Relaxed structures from a DFT study of the reaction H2(g) + Cl* → H* + HCl(g) (exchange with a surface group; the two bonds swap partners) at a surface Si atom on Cl-covered Si(001)-2×1, strained by −1.5% in its plane

They can include metastable forms and reference structures, such as a clean host or a free molecule. Learned potentials proposed many of the starting structures, and made any amorphous part.

A slab (Cl16H34Si112), relaxed in r2SCAN+rVV10 with the first 64 atoms held:
162
Lattice="15.1441 0 0 0 15.1441 0 0 0 25" pbc="T T F"
H 1.893 0.771 6
H 5.679 0.771 6
H 9.465 0.771 6
H 13.251 0.771 6
H 1.893 3.015 6
H 5.679 3.015 6
H 9.465 3.015 6
H 13.251 3.015 6
H 1.893 4.557 6
H 5.679 4.557 6
H 9.465 4.557 6
H 13.251 4.557 6
H 1.893 6.801 6
H 5.679 6.801 6
H 9.465 6.801 6
H 13.251 6.801 6
H 1.893 8.343 6
H 5.679 8.343 6
H 9.465 8.343 6
H 13.251 8.343 6
H 1.893 10.587 6
H 5.679 10.587 6
H 9.465 10.587 6
H 13.251 10.587 6
H 1.893 12.129 6
H 5.679 12.129 6
H 9.465 12.129 6
H 13.251 12.129 6
H 1.893 14.373 6
H 5.679 14.373 6
H 9.465 14.373 6
H 13.251 14.373 6
Si 1.893 1.893 6.98
Si 5.679 1.893 6.98
Si 9.465 1.893 6.98
Si 13.251 1.893 6.98
Si 1.893 5.679 6.98
Si 5.679 5.679 6.98
Si 9.465 5.679 6.98
Si 13.251 5.679 6.98
Si 1.893 9.465 6.98
Si 5.679 9.465 6.98
Si 9.465 9.465 6.98
Si 13.251 9.465 6.98
Si 1.893 13.251 6.98
Si 5.679 13.251 6.98
Si 9.465 13.251 6.98
Si 13.251 13.251 6.98
Si 0 1.893 8.354
Si 3.786 1.893 8.354
Si 7.572 1.893 8.354
Si 11.358 1.893 8.354
Si 0 5.679 8.354
Si 3.786 5.679 8.354
Si 7.572 5.679 8.354
Si 11.358 5.679 8.354
Si 0 9.465 8.354
Si 3.786 9.465 8.354
Si 7.572 9.465 8.354
Si 11.358 9.465 8.354
Si 0 13.251 8.354
Si 3.786 13.251 8.354
Si 7.572 13.251 8.354
Si 11.358 13.251 8.354
Si 3.815 0 9.726
Si 7.543 0 9.726
Si 11.387 0 9.726
Si 15.115 0 9.726
Si 3.815 3.786 9.726
Si 7.543 3.786 9.726
Si 11.388 3.786 9.726
Si 15.115 3.786 9.726
Si 3.816 7.572 9.726
Si 7.543 7.572 9.726
Si 11.388 7.572 9.726
Si 15.115 7.572 9.726
Si 3.815 11.358 9.726
Si 7.543 11.358 9.726
Si 11.388 11.358 9.726
Si 15.115 11.358 9.726
Si 1.893 0 11.027
Si 9.465 0 11.027
Si 1.893 3.786 11.027
Si 9.465 3.786 11.027
Si 1.893 7.572 11.027
Si 9.465 7.572 11.027
Si 1.893 11.358 11.027
Si 9.465 11.358 11.027
Si 5.679 0 11.169
Si 13.251 0 11.169
Si 5.679 3.786 11.169
Si 13.251 3.786 11.169
Si 5.679 7.572 11.17
Si 13.251 7.572 11.169
Si 5.679 11.358 11.169
Si 13.251 11.358 11.169
Si 1.893 1.893 12.369
Si 9.465 1.893 12.368
Si 1.893 5.679 12.368
Si 9.465 5.679 12.369
Si 1.893 9.465 12.369
Si 9.465 9.465 12.369
Si 1.893 13.251 12.368
Si 9.465 13.251 12.368
Si 5.679 1.893 12.577
Si 13.251 1.893 12.577
Si 5.679 5.679 12.577
Si 13.251 5.679 12.577
Si 5.679 9.465 12.577
Si 13.251 9.465 12.577
Si 5.679 13.251 12.577
Si 13.251 13.251 12.577
Si 0.082 1.893 13.854
Si 3.704 1.893 13.854
Si 7.654 1.893 13.853
Si 11.276 1.893 13.853
Si 0.082 5.679 13.853
Si 3.704 5.679 13.853
Si 7.654 5.679 13.853
Si 11.276 5.679 13.853
Si 0.082 9.465 13.853
Si 3.704 9.465 13.853
Si 7.654 9.465 13.853
Si 11.277 9.465 13.854
Si 0.082 13.251 13.853
Si 3.704 13.251 13.853
Si 7.654 13.251 13.853
Si 11.276 13.251 13.853
Si 0.689 0 15.087
Si 3.097 0 15.087
Si 8.261 0 15.087
Si 10.669 0 15.087
Si 0.689 3.786 15.087
Si 3.097 3.786 15.087
Si 8.261 3.786 15.087
Si 10.669 3.786 15.087
Si 0.689 7.572 15.087
Si 3.097 7.572 15.087
Si 8.261 7.572 15.087
Si 10.669 7.572 15.088
Si 0.689 11.358 15.087
Si 3.097 11.358 15.087
Si 8.261 11.358 15.087
Si 10.669 11.358 15.087
Cl 3.806 0.001 17.018
Cl 7.552 -0.001 17.018
Cl 11.378 0 17.018
Cl 15.124 -0.001 17.018
Cl 3.805 3.787 17.018
Cl 7.552 3.786 17.018
Cl 11.379 3.787 17.018
Cl 15.124 3.785 17.018
Cl 3.807 7.573 17.017
Cl 7.551 7.57 17.018
Cl 11.378 7.571 17.018
Cl 15.123 7.572 17.017
Cl 3.806 11.358 17.018
Cl 7.549 11.36 17.017
Cl 11.378 11.36 17.018
Cl 15.125 11.357 17.018
H 9.096 9.49 19.355
H 9.783 9.443 19.633

A slab (Cl15H33Si112), relaxed in r2SCAN+rVV10 with the first 64 atoms held:
160
Lattice="15.1441 0 0 0 15.1441 0 0 0 25" pbc="T T F"
H 1.893 0.771 6
H 5.679 0.771 6
H 9.465 0.771 6
H 13.251 0.771 6
H 1.893 3.015 6
H 5.679 3.015 6
H 9.465 3.015 6
H 13.251 3.015 6
H 1.893 4.557 6
H 5.679 4.557 6
H 9.465 4.557 6
H 13.251 4.557 6
H 1.893 6.801 6
H 5.679 6.801 6
H 9.465 6.801 6
H 13.251 6.801 6
H 1.893 8.343 6
H 5.679 8.343 6
H 9.465 8.343 6
H 13.251 8.343 6
H 1.893 10.587 6
H 5.679 10.587 6
H 9.465 10.587 6
H 13.251 10.587 6
H 1.893 12.129 6
H 5.679 12.129 6
H 9.465 12.129 6
H 13.251 12.129 6
H 1.893 14.373 6
H 5.679 14.373 6
H 9.465 14.373 6
H 13.251 14.373 6
Si 1.893 1.893 6.98
Si 5.679 1.893 6.98
Si 9.465 1.893 6.98
Si 13.251 1.893 6.98
Si 1.893 5.679 6.98
Si 5.679 5.679 6.98
Si 9.465 5.679 6.98
Si 13.251 5.679 6.98
Si 1.893 9.465 6.98
Si 5.679 9.465 6.98
Si 9.465 9.465 6.98
Si 13.251 9.465 6.98
Si 1.893 13.251 6.98
Si 5.679 13.251 6.98
Si 9.465 13.251 6.98
Si 13.251 13.251 6.98
Si 0 1.893 8.354
Si 3.786 1.893 8.354
Si 7.572 1.893 8.354
Si 11.358 1.893 8.354
Si 0 5.679 8.354
Si 3.786 5.679 8.354
Si 7.572 5.679 8.354
Si 11.358 5.679 8.354
Si 0 9.465 8.354
Si 3.786 9.465 8.354
Si 7.572 9.465 8.354
Si 11.358 9.465 8.354
Si 0 13.251 8.354
Si 3.786 13.251 8.354
Si 7.572 13.251 8.354
Si 11.358 13.251 8.354
Si 3.815 0 9.726
Si 7.542 0 9.726
Si 11.385 0 9.727
Si 15.114 0 9.726
Si 3.816 3.786 9.726
Si 7.544 3.785 9.725
Si 11.389 3.786 9.726
Si 15.113 3.787 9.726
Si 3.815 7.572 9.725
Si 7.543 7.572 9.725
Si 11.39 7.572 9.724
Si 15.114 7.572 9.726
Si 3.816 11.358 9.726
Si 7.544 11.359 9.725
Si 11.389 11.358 9.726
Si 15.113 11.358 9.727
Si 1.892 0 11.027
Si 9.462 0 11.032
Si 1.892 3.786 11.027
Si 9.466 3.784 11.026
Si 1.893 7.572 11.026
Si 9.468 7.572 11.023
Si 1.892 11.359 11.027
Si 9.466 11.359 11.026
Si 5.679 0 11.17
Si 13.25 0 11.169
Si 5.682 3.785 11.168
Si 13.251 3.789 11.174
Si 5.679 7.572 11.167
Si 13.251 7.572 11.17
Si 5.682 11.359 11.169
Si 13.251 11.355 11.173
Si 1.892 1.893 12.367
Si 9.461 1.894 12.373
Si 1.891 5.679 12.367
Si 9.465 5.678 12.362
Si 1.891 9.465 12.367
Si 9.465 9.465 12.362
Si 9.461 13.249 12.372
Si 1.892 13.252 12.368
Si 5.679 1.893 12.578
Si 13.25 1.893 12.577
Si 5.685 5.679 12.574
Si 13.249 5.684 12.584
Si 5.685 9.465 12.574
Si 13.249 9.461 12.584
Si 5.679 13.251 12.578
Si 13.25 13.251 12.577
Si 3.708 5.676 13.844
Si 7.66 5.692 13.849
Si 3.708 9.469 13.844
Si 7.66 9.452 13.849
Si 0.081 1.893 13.853
Si 3.703 1.893 13.852
Si 7.65 1.895 13.862
Si 11.275 1.894 13.854
Si 0.084 5.683 13.859
Si 11.268 5.684 13.854
Si 0.084 9.461 13.858
Si 11.268 9.46 13.854
Si 7.65 13.249 13.862
Si 0.081 13.251 13.854
Si 3.704 13.251 13.852
Si 11.275 13.251 13.854
Si 0.689 0 15.087
Si 3.097 0 15.086
Si 8.261 0 15.091
Si 10.669 0 15.088
Si 0.689 3.786 15.086
Si 3.096 3.787 15.084
Si 8.259 3.799 15.081
Si 10.667 3.788 15.085
Si 0.707 7.572 15.097
Si 3.118 7.572 15.076
Si 8.242 7.572 15.115
Si 10.646 7.572 15.095
Si 8.26 11.346 15.081
Si 0.689 11.358 15.087
Si 3.097 11.357 15.084
Si 10.667 11.357 15.085
H 7.703 7.572 16.501
Cl 3.808 0.002 17.016
Cl 11.381 0 17.018
Cl 15.125 0 17.018
Cl 3.804 3.787 17.016
Cl 11.373 3.788 17.017
Cl 15.124 3.784 17.017
Cl 7.553 3.856 17.015
Cl 0.016 7.572 17.034
Cl 3.896 7.573 16.984
Cl 11.409 7.572 17.011
Cl 7.553 11.286 17.015
Cl 3.804 11.357 17.016
Cl 11.375 11.357 17.017
Cl 15.125 11.359 17.018
Cl 7.557 15.142 17.025
